Relaxed point defects in Sr7W4O19 (C2/m)

Each is one defect in a periodic cell, named by the atoms that it adds and removes. Nearby atoms may have rearranged, and its site needn't be the most stable one. Unless it was free, the lattice is the bulk crystal's, which may come from another functional.

Ta in place of one W atom (O57Sr21TaW11, atomic moments summing to 0.9 μB), loosely relaxed in r2SCAN:
90
Lattice="-1.4906 0 10.3359 6.8632 -8.3958 0.0035 6.8632 8.3958 0.0035" pbc="T T T"
O 6.883 -5.64 0.012
Sr 6.853 2.804 0.005
Sr 2.739 -2.872 0.886
Sr 9.608 -0.027 0.901
Sr 2.75 2.808 0.91
O 9.317 -2.745 1.138
O 2.496 0.193 1.105
O 9.35 2.842 1.148
O 4.785 -1.231 1.339
O 5.087 1.461 1.348
O 11.8 1.489 1.304
O 4.923 4.302 1.345
O 5.064 -4.159 1.377
O 11.948 -1.368 1.352
W 6.11 -5.591 1.824
W 6.075 0 1.867
W 6.116 5.6 1.889
O 7.463 -7.157 2.112
O 7.647 -4.422 2.245
O 7.266 -1.57 2.21
O 7.664 1.139 2.197
O 7.7 6.726 2.199
O 7.354 4.054 2.259
W 8.797 -2.779 2.915
W 8.818 2.788 2.919
Ta 1.951 -0.007 3.066
O 2.962 -4.209 3.524
Sr 5.183 -2.722 3.51
O 9.767 -1.327 3.459
Sr 12.064 0.05 3.497
Sr 5.182 2.83 3.508
O 5.761 -5.693 3.648
O 2.993 1.454 3.632
O 9.923 1.502 3.619
O 3.06 4.368 3.628
O 5.708 0.062 3.68
O 5.7 5.675 3.69
O 3.091 -1.34 3.752
O 7.593 -2.83 4.434
O 7.598 2.694 4.431
O 0.664 -0.045 4.499
Sr 8.127 -5.514 4.702
Sr 8.097 0.079 4.695
Sr 8.116 5.629 4.711
Sr 4.138 -5.545 5.627
Sr 4.142 0.088 5.659
Sr 4.135 5.666 5.663
O 4.645 -2.941 5.925
O 11.477 -0.066 5.906
O 4.628 2.745 5.927
O 6.538 -5.525 6.649
O 9.169 -1.285 6.717
O 6.548 0.083 6.667
O 9.176 4.292 6.737
O 6.542 5.653 6.667
O 9.277 -4.169 6.82
Sr 7.023 -2.758 6.842
O 2.425 -1.39 6.819
O 9.278 1.429 6.834
O 2.308 1.512 6.759
Sr 7.007 2.82 6.844
Sr 0.132 0.015 6.856
W 3.414 -2.805 7.414
W 10.267 0.001 7.417
W 3.405 2.814 7.428
O 4.856 -7.092 8.094
O 4.876 -1.507 8.059
O 4.6 1.21 8.138
O 4.862 4.104 8.094
O 4.604 6.806 8.121
O 4.59 -4.419 8.152
W 6.146 -5.597 8.451
W 6.137 -0.004 8.475
W 6.144 5.58 8.48
O 7.181 -4.172 8.985
O 0.321 -1.39 9.012
O 7.317 -1.312 9.002
O 7.174 1.416 9.019
O 0.445 1.483 8.986
O 7.326 4.271 8.997
O 2.908 -2.751 9.193
O 9.747 0.037 9.191
O 2.89 2.87 9.202
Sr 2.639 -0.011 9.387
Sr 9.487 2.747 9.392
Sr 9.51 -2.822 9.455
Sr 5.374 -2.791 10.306
O 5.336 -0.099 10.325
Sr 12.207 -0.023 10.303
O 5.368 5.517 10.329

Ta in place of one W atom (O57Sr21TaW11, charge +1), loosely relaxed in r2SCAN:
90
Lattice="-1.4906 0 10.3359 6.8632 -8.3958 0.0035 6.8632 8.3958 0.0035" pbc="T T T"
Sr 0.026 -0.02 0.004
O 6.844 5.519 0.005
O 6.998 -5.603 0.059
Sr 2.694 -2.862 0.866
Sr 9.71 0.04 0.86
Sr 2.755 2.639 0.88
O 9.346 2.872 1.148
O 2.599 -0.097 1.17
O 5.1 -4.218 1.344
O 8.998 -2.385 1.265
O 11.855 1.485 1.317
O 5.023 1.563 1.312
O 4.872 -1.389 1.402
O 11.956 -1.343 1.369
O 4.762 4.398 1.359
W 6.157 -5.606 1.852
O 6.268 -1.821 1.859
Ta 6.134 0.206 1.911
W 6.076 5.58 1.881
O 7.441 -7.149 2.207
O 7.814 1.059 2.227
O 7.26 3.995 2.205
O 7.769 -4.438 2.34
O 7.669 6.731 2.257
W 1.993 -0.037 2.922
W 8.834 2.812 2.922
W 8.863 -2.85 3.032
O 2.889 -4.118 3.478
Sr 12.106 0.044 3.51
O 2.977 1.406 3.479
Sr 5.192 2.889 3.532
Sr 5.035 -2.874 3.575
O 9.817 -1.379 3.577
O 9.978 1.578 3.635
O 5.748 -5.566 3.675
O 3.068 -1.279 3.729
O 5.693 5.648 3.695
O 5.765 0.204 3.758
O 3.097 4.323 3.769
O 7.506 -2.529 4.256
O 0.754 -0.045 4.44
O 7.614 2.72 4.413
Sr 8.117 -5.688 4.687
Sr 8.086 5.68 4.707
Sr 8.156 0.127 4.768
Sr 4.166 -5.58 5.688
Sr 4.188 0.084 5.665
Sr 4.185 5.674 5.714
O 11.512 -0.006 5.937
O 4.634 2.753 5.91
O 4.673 -2.964 5.953
O 6.572 -5.61 6.652
O 9.24 -4.205 6.734
O 9.21 -1.292 6.741
O 6.562 0.061 6.681
O 2.333 1.473 6.747
O 9.192 4.279 6.724
O 6.57 5.673 6.666
Sr 7.049 -2.73 6.814
O 2.417 -1.409 6.794
Sr 7.014 2.809 6.843
Sr 0.169 0.002 6.859
O 9.283 1.423 6.854
W 3.411 -2.809 7.406
W 10.292 0.011 7.447
W 3.396 2.817 7.395
O 4.815 4.177 8.05
O 4.823 -1.462 8.06
O 4.645 1.27 8.122
O 4.644 6.845 8.129
O 4.853 -7.068 8.164
O 4.649 -4.418 8.153
W 6.189 -5.617 8.455
W 6.154 0.006 8.498
W 6.148 5.595 8.468
O 7.249 -4.19 8.95
O 0.346 -1.409 9.019
O 7.311 -1.341 8.971
O 0.474 1.449 9.013
O 7.221 1.402 9.026
O 7.287 4.248 8.988
O 2.895 -2.811 9.179
O 9.765 0.021 9.211
O 2.895 2.905 9.165
Sr 9.522 -2.811 9.421
Sr 2.714 -0.052 9.366
Sr 9.524 2.8 9.416
Sr 5.413 -2.871 10.158
O 5.341 -0.06 10.309
Sr 5.362 2.836 10.258

Ta in place of one W atom (O114Sr42TaW23, charge -1), relaxed in r2SCAN:
180
Lattice="-13.7263 0 -0.0069 -5.3726 8.3958 -10.3393 -5.3726 -8.3958 -10.3393" pbc="T T T"
Sr -14.865 -0.067 -19.769
O -21.963 -0.025 -19.627
W -18.349 -0.046 -18.816
O -9.999 -1.675 -18.485
O -16.858 1.239 -18.478
O -16.979 -1.449 -18.449
O -10.206 1.31 -18.437
Ta -22.461 -0.067 -17.77
Sr -19.261 -2.828 -17.177
Sr -12.346 -0.039 -17.17
Sr -19.285 2.751 -17.179
O -14.592 -1.469 -17.124
O -21.361 -1.434 -17.053
O -21.44 1.389 -17.123
O -14.553 1.432 -17.075
O -11.92 -2.843 -16.998
O -18.743 -0.007 -17.008
O -11.93 2.793 -16.998
O -16.866 2.726 -16.265
O -16.848 -2.861 -16.249
O -10.022 -0.137 -16.208
Sr -9.475 -2.784 -15.998
Sr -16.35 -0.025 -16
Sr -9.488 2.745 -16.01
Sr -20.367 -0.021 -15.074
Sr -13.474 -2.836 -15.019
Sr -13.471 2.761 -15.015
O -19.837 -2.937 -14.761
O -12.989 -0.046 -14.764
O -19.844 2.686 -14.766
O -11.063 -2.827 -14.018
O -17.93 -0.053 -14.031
O -11.058 2.769 -14.017
O -15.248 -4.281 -13.915
O -8.425 -4.175 -13.945
O -8.346 -1.465 -13.859
O -15.259 -1.394 -13.92
O -15.258 1.319 -13.909
O -8.426 1.414 -13.931
O -8.358 4.128 -13.879
O -15.252 4.204 -13.926
Sr -17.458 -2.84 -13.841
Sr -10.593 -0.046 -13.848
Sr -17.466 2.754 -13.847
W -14.205 -5.643 -13.263
W -7.34 -2.868 -13.251
W -14.214 -0.043 -13.256
W -7.348 2.73 -13.258
W -14.205 5.558 -13.265
O -19.837 -4.421 -12.557
O -12.882 -4.194 -12.568
O -19.661 -1.528 -12.569
O -12.904 -1.5 -12.551
O -19.833 1.176 -12.575
O -12.882 1.404 -12.57
O -19.68 4.082 -12.576
O -12.898 4.099 -12.56
W -18.327 -5.663 -12.219
W -11.465 -2.842 -12.208
W -18.335 -0.072 -12.22
W -11.463 2.754 -12.207
W -18.328 5.516 -12.215
O -10.352 -7.066 -11.676
O -17.177 -7.005 -11.728
O -17.268 -4.253 -11.702
O -10.359 -4.215 -11.684
O -10.367 -1.468 -11.667
O -17.18 -1.397 -11.671
O -17.276 1.34 -11.695
O -10.36 1.385 -11.673
O -10.361 4.129 -11.672
O -17.176 4.185 -11.687
O -17.263 6.926 -11.716
O -10.346 6.974 -11.7
O -14.748 -5.633 -11.498
O -7.879 -2.854 -11.485
O -14.745 -0.02 -11.488
O -7.875 2.739 -11.485
O -14.74 5.571 -11.497
Sr -8.094 -0.078 -11.256
Sr -8.082 -5.666 -11.241
Sr -14.966 -2.87 -11.242
Sr -14.958 2.75 -11.246
Sr -8.077 5.52 -11.242
O -19.105 5.483 -10.368
O -19.067 -5.709 -10.345
Sr -12.222 -5.64 -10.345
O -12.232 -2.857 -10.338
Sr -5.369 -2.869 -10.334
O -5.388 -0.098 -10.349
Sr -12.235 -0.045 -10.341
Sr -5.376 2.736 -10.336
O -12.237 2.755 -10.344
Sr -12.224 5.556 -10.342
Sr -19.046 8.331 -10.339
O -12.203 8.326 -10.347
Sr -16.381 -5.723 -9.417
Sr -9.504 -2.865 -9.431
Sr -16.384 -0.065 -9.434
Sr -9.502 2.737 -9.43
Sr -16.354 5.576 -9.431
O -9.719 -5.593 -9.188
O -16.586 -2.849 -9.195
O -9.721 -0.036 -9.19
O -16.59 2.745 -9.202
O -9.717 5.572 -9.192
O -14.038 -7.044 -9.016
O -7.305 -6.986 -9.018
O -7.188 -4.252 -9.024
O -14.125 -4.204 -9.005
O -14.092 -1.462 -9.011
O -7.284 -1.413 -9.008
O -7.216 1.333 -8.995
O -14.111 1.395 -9.01
O -14.086 4.147 -8.997
O -7.276 4.186 -9.023
O -7.192 6.942 -8.993
O -14.095 6.998 -9.015
W -6.139 -5.673 -8.467
W -13.005 -2.85 -8.474
W -6.144 -0.07 -8.475
W -12.998 2.757 -8.473
W -6.135 5.534 -8.464
O -4.645 -4.392 -8.113
O -11.616 -4.227 -8.109
O -11.553 -1.523 -8.119
O -4.783 -1.49 -8.125
O -4.656 1.192 -8.135
O -11.598 1.377 -8.124
O -11.533 4.059 -8.121
O -4.811 4.055 -8.102
W -10.251 -5.644 -7.419
W -17.126 -2.859 -7.428
W -10.257 -0.047 -7.424
W -17.128 2.736 -7.434
W -10.252 5.551 -7.421
Sr -7.004 -2.852 -6.85
Sr -13.878 -0.039 -6.853
Sr -6.993 2.761 -6.85
O -9.229 -4.263 -6.773
O -16.108 -1.462 -6.809
O -9.205 -1.388 -6.752
O -9.219 1.322 -6.777
O -16.055 1.4 -6.767
O -16.109 4.107 -6.79
O -9.192 4.211 -6.753
O -16.048 -4.155 -6.719
O -13.409 -2.819 -6.663
O -6.542 -0.049 -6.661
O -13.402 2.762 -6.663
O -4.631 -2.879 -5.912
O -11.49 -0.048 -5.917
O -4.619 2.653 -5.905
Sr -10.996 -2.834 -5.665
Sr -4.126 -0.029 -5.662
Sr -10.988 2.767 -5.662
Sr -14.97 -2.821 -4.688
Sr -8.096 -0.04 -4.684
Sr -14.976 2.771 -4.695
O -7.602 -2.846 -4.433
O -14.471 -0.101 -4.444
O -7.599 2.757 -4.432
O -12.56 -2.866 -3.697
O -5.686 -0.024 -3.686
O -12.569 2.769 -3.699
O -9.878 -1.484 -3.585
O -3.045 -1.377 -3.614
O -9.877 1.405 -3.596
Sr -5.215 -2.846 -3.505
Sr -12.091 -0.051 -3.51
O -2.983 1.33 -3.537
Sr -5.213 2.755 -3.504
W -1.967 -0.065 -2.916
O -14.447 -1.613 -2.248
O -7.502 -1.396 -2.239
O -14.306 1.288 -2.232
O -7.518 1.304 -2.218
W -6.082 -0.046 -1.871
O -2.504 -0.071 -1.151
Sr -9.602 -0.05 -0.896
